Relaxed point defects in LiCd4Ga3Cu2Se10 (C2)

Each is one defect in a periodic cell, named by the atoms that it adds and removes. Nearby atoms may have rearranged, and its site needn't be the most stable one. Unless it was free, the lattice is the bulk crystal's, which may come from another functional.

In in place of one Cd atom (Cd15Cu8Ga12InLi4Se40, charge +1), loosely relaxed in r2SCAN:
80
Lattice="11.6324 0 -0.0022 5.7632 0 11.659 2.8816 -14.6307 5.8295" pbc="T T T"
Se 4.442 -1.545 1.348
Se 10.238 -1.541 1.376
Ga 2.895 -5.641 2.918
Ga 8.712 -5.641 2.906
Ga 5.807 -2.71 2.908
Ga 11.622 -2.72 2.908
Se 7.338 -7.137 4.287
Se 13.157 -7.136 4.294
Se 4.265 -4.167 4.282
Se 10.076 -4.172 4.272
Se 4.375 -9.773 4.388
Se 10.204 -9.755 4.386
Se 13.004 -1.543 4.442
Se 7.168 -1.549 4.473
Li 14.512 -14.593 5.829
Li 8.705 -14.542 5.842
Cd 5.797 -11.547 5.832
Cd 11.572 -11.534 5.849
Ga 2.88 -8.562 5.826
Ga 8.695 -8.552 5.826
Cd 5.787 -5.646 5.827
Cd 11.601 -5.638 5.822
Cu 2.874 -2.82 5.815
Cu 8.699 -2.827 5.821
Se 4.242 -13.064 7.218
Se 4.362 -1.507 7.23
Se 10.216 -1.542 7.187
Se 10.098 -13.082 7.27
Se 7.199 -9.758 7.263
Se 13.012 -9.768 7.259
Se 4.243 -7.148 7.366
Se 10.055 -7.134 7.363
Se 7.311 -4.162 7.375
Se 13.146 -4.176 7.37
Cd 5.762 -14.609 8.704
Cd 8.683 -11.472 8.742
Cd 14.498 -11.481 8.742
Cu 11.589 -8.467 8.738
Ga 14.501 -5.66 8.741
Ga 8.685 -5.637 8.742
Ga 11.588 -2.732 8.706
Cd 11.613 -14.609 8.783
Cu 5.783 -8.468 8.751
Ga 5.785 -2.73 8.772
Se 7.315 -7.132 10.123
Se 13.126 -7.146 10.121
Se 10.065 -4.164 10.103
Se 15.864 -4.178 10.106
Se 7.269 -13.079 10.221
Se 10.17 -9.758 10.221
Se 15.988 -9.768 10.222
Se 13.01 -1.51 10.249
Se 13.125 -13.062 10.275
Se 7.159 -1.546 10.293
Li 14.5 -14.593 11.647
Li 8.668 -14.544 11.636
Cd 5.791 -11.534 11.639
Cd 11.565 -11.547 11.659
Ga 8.673 -8.553 11.658
Ga 14.489 -8.561 11.658
Cd 5.767 -5.641 11.667
Cd 11.58 -5.647 11.661
Cu 8.678 -2.827 11.659
Cu 14.504 -2.819 11.657
Se 10.044 -13.08 13.079
Se 15.91 -13.104 13.106
Se 7.164 -9.756 13.099
Se 12.991 -9.771 13.096
Se 10.031 -7.14 13.201
Se 15.845 -7.139 13.191
Se 7.299 -4.172 13.205
Se 13.112 -4.166 13.195
Cd 8.668 -11.461 14.546
Cd 11.569 -14.608 14.573
In 17.384 -14.596 14.571
Cd 14.458 -11.458 14.6
Cu 11.567 -8.473 14.575
Cu 17.385 -8.452 14.573
Se 18.854 -13.105 16.043
Se 13.084 -13.077 16.071

In in place of one Cd atom (Cd15Cu8Ga12InLi4Se40, charge -1), loosely relaxed in r2SCAN:
80
Lattice="11.6324 0 -0.0022 5.7632 0 11.659 2.8816 -14.6307 5.8295" pbc="T T T"
Se 4.463 -1.472 1.367
Se 10.22 -1.541 1.369
Se 1.609 -3.944 1.596
Ga 2.927 -5.53 2.912
Ga 5.823 -2.657 2.906
Ga 11.625 -2.637 2.94
Ga 8.583 -5.612 2.963
Se 10.202 -9.718 4.334
Se 7.24 -7.127 4.347
Se 13.193 -7.124 4.251
Se 10.074 -4.176 4.266
Se 4.311 -4.125 4.309
Se 4.361 -9.772 4.384
Se 7.194 -1.504 4.466
Se 12.987 -1.495 4.529
Cd 5.784 -11.565 5.8
Cd 11.582 -11.502 5.795
Ga 8.683 -8.551 5.792
Ga 2.882 -8.531 5.825
Cd 11.661 -5.623 5.784
Cu 8.721 -2.811 5.808
Cu 14.519 -2.814 5.85
Li 14.505 -14.567 5.851
Cd 5.779 -5.596 5.922
Se 10.081 -13.039 7.222
Se 7.194 -9.781 7.225
Se 13.02 -9.76 7.248
Se 10.237 -1.546 7.205
Se 4.266 -13.065 7.252
Se 10.089 -7.133 7.272
Se 4.407 -1.593 7.27
Se 4.209 -7.125 7.381
Se 13.166 -4.187 7.4
Se 7.339 -4.113 7.386
Cd 11.585 -14.586 8.717
Cd 8.664 -11.474 8.727
Cd 14.508 -11.461 8.743
Cu 5.742 -8.474 8.69
Cu 11.566 -8.463 8.686
Ga 8.716 -5.641 8.661
Ga 11.619 -2.726 8.74
Cd 8.67 -0.013 8.738
Cd 5.765 -14.611 8.76
Ga 14.555 -5.591 8.838
Cd 14.502 0 8.765
Ga 5.708 -2.814 8.865
Se 7.343 -7.144 9.946
Se 13.063 -7.126 10.076
Se 10.058 -4.175 10.081
Se 7.28 -13.062 10.247
Se 13.107 -13.07 10.228
Se 10.19 -9.778 10.184
Se 15.948 -9.729 10.239
Se 16.069 -4.41 10.265
Se 13.021 -1.613 10.308
Se 7.127 -1.526 10.295
Cd 11.525 -11.603 11.637
Cd 17.363 -11.546 11.645
Ga 14.345 -8.567 11.632
Ga 8.66 -8.541 11.568
Cu 14.629 -2.943 11.565
Cu 8.725 -2.736 11.606
Li 8.623 -14.607 11.679
Li 14.474 -14.528 11.694
Cd 11.587 -5.612 11.669
In 6.462 -6.459 12.521
Se 10.03 -13.123 13.07
Se 15.878 -13.064 13.105
Se 7.216 -9.822 13.062
Se 12.89 -9.819 13.085
Se 10.029 -7.11 13.177
Se 15.543 -7.137 13.207
Se 13.096 -4.11 13.204
Cu 17.381 -8.411 14.444
Cd 8.658 -11.522 14.575
Cd 14.454 -11.455 14.564
Cu 11.531 -8.457 14.561
Se 13.076 -13.088 16.047
Se 18.877 -13.072 16.095
Li 14.516 -14.564 17.444
